Relaxed point defects in Y3Ir7Si4 (C2/m)

Each is one defect in a periodic cell, named by the atoms that it adds and removes. Nearby atoms may have rearranged, and its site needn't be the most stable one. Unless it was free, the lattice is the bulk crystal's, which may come from another functional.

One interstitial H atom (HIr21Si12Y9), relaxed in r2SCAN with the lattice free:
43
Lattice="-5.2037 0.0003 7.5614 -7.5115 -6.0119 -0.01 7.5107 -6.0109 0.0089" pbc="T T T"
Y 0.005 -7.993 0.022
Y -7.507 -6.002 0.015
Y 0.004 -3.968 0.024
Ir -4.825 -7.996 0.37
Ir 2.679 -5.986 0.369
Ir -4.829 -3.992 0.36
Si -2.565 -7.998 1.284
Si 4.936 -5.995 1.266
Si -2.571 -3.984 1.272
Ir -1.365 -10.011 2.116
Ir -1.361 -5.985 2.11
Si 1.042 -5.983 2.149
Si -6.469 -3.999 2.141
Ir -1.346 -1.983 2.093
Si -6.453 -7.996 2.15
Y 3.135 -8.002 2.453
Y -4.315 -5.992 2.516
Y 3.188 -3.986 2.519
Ir 0.246 -7.997 3.211
Ir -7.252 -5.996 3.213
Ir 0.255 -3.985 3.223
Ir -2.59 -12.003 3.792
Ir -2.599 -7.999 3.807
Ir -2.596 -3.985 3.801
H -2.805 -1.738 4.029
Ir -5.44 -7.997 4.397
Ir 2.055 -5.991 4.397
Ir -5.449 -3.989 4.383
Y -8.332 -8.003 5.13
Y -0.878 -5.991 5.094
Y -8.38 -3.986 5.094
Si -6.238 -10.009 5.459
Ir -3.833 -10.009 5.5
Si 1.258 -7.995 5.457
Si -6.239 -5.984 5.459
Ir -3.836 -5.986 5.505
Ir -3.838 -1.986 5.51
Si -2.626 -7.996 6.33
Si -10.125 -5.988 6.347
Si -2.617 -3.988 6.343
Ir -0.369 -7.996 7.238
Ir -7.871 -5.99 7.242
Ir -0.362 -3.989 7.253
